Relaxed surfaces of Ag2MgGeSe4 (I-4)

Miller indices refer to the conventional cell with roughly a = 6.1 Å, c = 11.6 Å. A slab's termination, or an adsorbate's site, needn't be the most stable one. Unless it was free, the lattice is the bulk crystal's, which may come from another functional.

A (101) slab (6 Ag, 3 Ge, 3 Mg and 12 Se atoms), relaxed in r2SCAN with the first 10 atoms held:
24
Lattice="6.0289 0 0 -3.0144 6.4361 0 0 0 29.5488" pbc="T T F"
Ag 0 6.125 11.695
Se -1.61 4.141 12.527
Mg 0 2.201 13.027
Se 4.678 0.139 13.756
Ge 3.014 4.713 14.359
Se 1.61 2.876 14.914
Ag 3.014 0.789 15.69
Se -1.663 5.259 16.238
Ag 0 3.301 17.022
Se 4.419 1.317 17.853
Se 1.39 0.361 7.251
Se 4.717 2.739 8.22
Mg -0.269 5.043 8.382
Ge 0.075 1.011 9.018
Se 1.749 5.586 9.801
Ag 3.227 3.416 10.19
Se 1.372 1.661 10.955
Mg 3.018 5.8 18.305
Se 1.676 3.719 19.081
Ge 3.035 1.852 19.706
Se -1.292 6.325 20.201
Ag -0.315 3.862 20.65
Ag -0.127 1.051 21.348
Se 3.921 2.452 21.832

A (110) slab (12 Ag, 6 Ge, 6 Mg and 24 Se atoms), relaxed in r2SCAN with the first 24 atoms held:
48
Lattice="8.5261 0 0 0 11.3731 0 0 0 27.1892" pbc="T T F"
Se 6.432 1.48 11.28
Se 2.169 7.167 11.28
Mg 0 0 11.463
Ag 4.263 0 11.463
Ag 0 5.687 11.463
Mg 4.263 5.687 11.463
Se 2.094 1.48 11.646
Se 6.357 7.167 11.646
Ge 2.132 2.843 13.595
Ag 6.395 2.843 13.595
Se 0.183 4.206 13.632
Se 4.08 4.206 13.557
Ag 2.132 8.53 13.595
Ge 6.395 8.53 13.595
Se 4.446 9.893 13.632
Se 8.343 9.893 13.557
Se 2.169 1.48 15.543
Se 6.432 7.167 15.543
Ag 0 0 15.726
Mg 4.263 0 15.726
Mg 0 5.687 15.726
Ag 4.263 5.687 15.726
Se 6.357 1.48 15.909
Se 2.094 7.167 15.909
Se 6.041 1.658 7.372
Se 2.043 7.171 7.462
Ag 7.409 11.177 8.207
Mg 0.02 6.779 8.87
Se 3.831 10.347 8.984
Se 8.279 4.253 9.179
Se 4.479 4.477 9.242
Ge 6.246 2.884 9.305
Ge 2.332 8.586 9.251
Se 0.008 9.467 9.601
Ag 2.176 3.463 9.846
Ag 5.715 9.122 10.083
Ag 2.811 3.436 17.106
Ag 6.35 9.15 17.343
Se 8.518 3.781 17.588
Ge 6.194 2.899 17.938
Ge 2.28 8.571 17.884
Se 4.047 10.163 17.947
Se 0.248 9.94 18.01
Se 4.695 4.66 18.205
Mg 8.506 1.092 18.319
Ag 1.117 5.491 18.982
Se 6.483 1.485 19.727
Se 2.485 7.344 19.817

A (101) slab (12 Ag, 6 Ge, 6 Mg and 24 Se atoms), relaxed in r2SCAN with the first 22 atoms held:
48
Lattice="7.1071 0 0 -1.9928 10.9194 0 0 0 30.3802" pbc="T T F"
Se 3.475 3.538 11.743
Se -1.075 8.998 11.743
Ag 0.996 2.862 12.527
Ag 3.554 8.322 12.527
Se -0.117 5.161 13.358
Se 2.44 10.621 13.358
Mg 4.55 4.526 13.858
Mg 0 9.986 13.858
Se 0.699 1.165 14.587
Se 3.256 6.624 14.587
Ge 5.546 0.731 15.19
Ge 0.996 6.191 15.19
Se 4.479 2.782 15.745
Se -0.071 8.242 15.745
Ag 1.993 2.395 16.522
Ag 4.55 7.855 16.522
Se 0.918 4.736 17.069
Se 3.475 10.195 17.069
Ag 5.546 4.06 17.853
Ag 0.996 9.519 17.853
Se 1.876 0.899 18.685
Se 4.433 6.359 18.685
Se 2.284 4.358 8.034
Se 5.027 9.555 7.985
Ag 3.135 2.096 8.494
Se 5.645 5.59 9.012
Se 1.282 10.638 9.086
Mg 0.231 3.752 9.418
Mg 3.201 9.008 9.538
Ge -0.986 10.404 9.823
Ge 3.542 5.091 9.931
Se -0.112 1.519 10.51
Se 2.292 6.98 10.628
Ag 4.385 1.128 11.108
Ag -0.331 6.528 11.149
Mg 6.566 0.242 19.234
Mg 2.043 5.678 19.278
Se 0.648 7.77 19.827
Se 5.277 2.349 19.857
Ge 3.005 1.995 20.544
Ge 5.518 7.266 20.618
Se 4.309 9.329 21.025
Se 2.031 4.025 21.197
Ag -0.542 4.09 21.297
Ag 1.66 9.486 21.404
Ag -0.941 10.534 22.127
Se 5.461 6.047 22.513
Se 3.18 0.793 22.579

A (001) slab (6 Ag, 3 Ge, 3 Mg and 12 Se atoms), relaxed in r2SCAN with the first 14 atoms held:
24
Lattice="6.0289 0 0 0 6.0289 0 0 0 31.4596" pbc="T T F"
Se 4.419 1.351 11.406
Se 1.61 4.678 11.406
Mg 0 0 12.887
Ag 3.014 3.014 12.887
Se 1.351 1.61 14.367
Se 4.678 4.419 14.367
Ag 3.014 0 15.73
Ge 0 3.014 15.73
Se 4.624 1.663 17.093
Se 1.405 4.365 17.093
Ag 0 0 18.573
Mg 3.014 3.014 18.573
Se 1.663 1.405 20.053
Se 4.365 4.624 20.053
Ag 0 0 8.454
Se 1.906 1.55 8.613
Se 4.123 4.479 8.613
Ag 0 3.014 9.805
Ge 3.014 0 9.996
Ag 0 3.014 21.55
Mg 0 0 21.624
Ge 3.014 0 21.551
Se 4.38 1.36 22.91
Se 1.649 4.668 22.91

A (103) slab (16 Ag, 8 Ge, 8 Mg and 32 Se atoms), relaxed in r2SCAN with the first 22 atoms held:
64
Lattice="11.0998 0 0 3.2746 11.6046 0 0 0 27.2371" pbc="T T F"
Se 6.485 2.975 11.746
Se 8.123 8.777 11.746
Ag 8.102 0.846 12.014
Ag 9.739 6.648 12.014
Se 10.563 1.88 12.311
Se 12.201 7.682 12.311
Ag 2.552 5.544 12.816
Ag 4.189 11.346 12.816
Se 3.41 0.497 13.184
Se 5.047 6.3 13.184
Ge 6.465 4.44 13.619
Ge 8.102 10.242 13.619
Se 8.674 5.22 14.025
Se 10.311 11.023 14.025
Mg 10.377 3.336 14.421
Mg 12.014 9.138 14.421
Se 1.574 4.361 14.955
Se 3.211 10.163 14.955
Ag 3.19 2.232 15.223
Ag 4.827 8.034 15.223
Se 5.652 3.266 15.52
Se 7.289 9.068 15.52
Se 7.406 2.452 7.292
Se 8.194 7.79 7.815
Ge 5.149 2.695 8.002
Se 12.787 7.718 8.383
Se 11.364 1.765 8.459
Mg 8.944 1.059 8.703
Se 6.442 6.524 8.896
Mg 10.366 6.951 8.853
Se 4.541 0.509 9.017
Ag 1.987 0.016 9.432
Ag 7.263 4.053 9.427
Ag 2.563 5.663 9.447
Ag 8.981 9.706 9.383
Se 11.393 10.687 10.029
Se 9.801 4.812 10.074
Ge 11.363 3.051 10.425
Ge 12.993 8.948 10.432
Se 4.155 9.608 10.764
Se 2.516 3.677 10.915
Mg 4.301 1.759 11.216
Mg 5.904 7.653 11.156
Ag 6.796 0.936 16.23
Se 9.48 1.72 16.225
Ag 8.421 6.697 16.181
Se 11.046 7.623 16.234
Ge 12.6 5.91 16.819
Ge 14.307 11.585 16.86
Se 2.164 0.734 17.213
Se 3.672 6.728 17.195
Mg 5.432 4.92 17.662
Ag 10.363 3.426 17.795
Ag 11.366 9.678 17.79
Mg 7.001 10.301 17.755
Se 9.32 11.23 18.377
Ag 2.259 2.967 18.504
Se 7.463 6.28 18.501
Ag 4.246 8.865 18.72
Se 13.533 10.651 18.838
Ge 6.739 1.899 18.911
Se 11.868 5.047 18.884
Se 4.745 3.119 19.324
Se 6.605 8.346 19.422
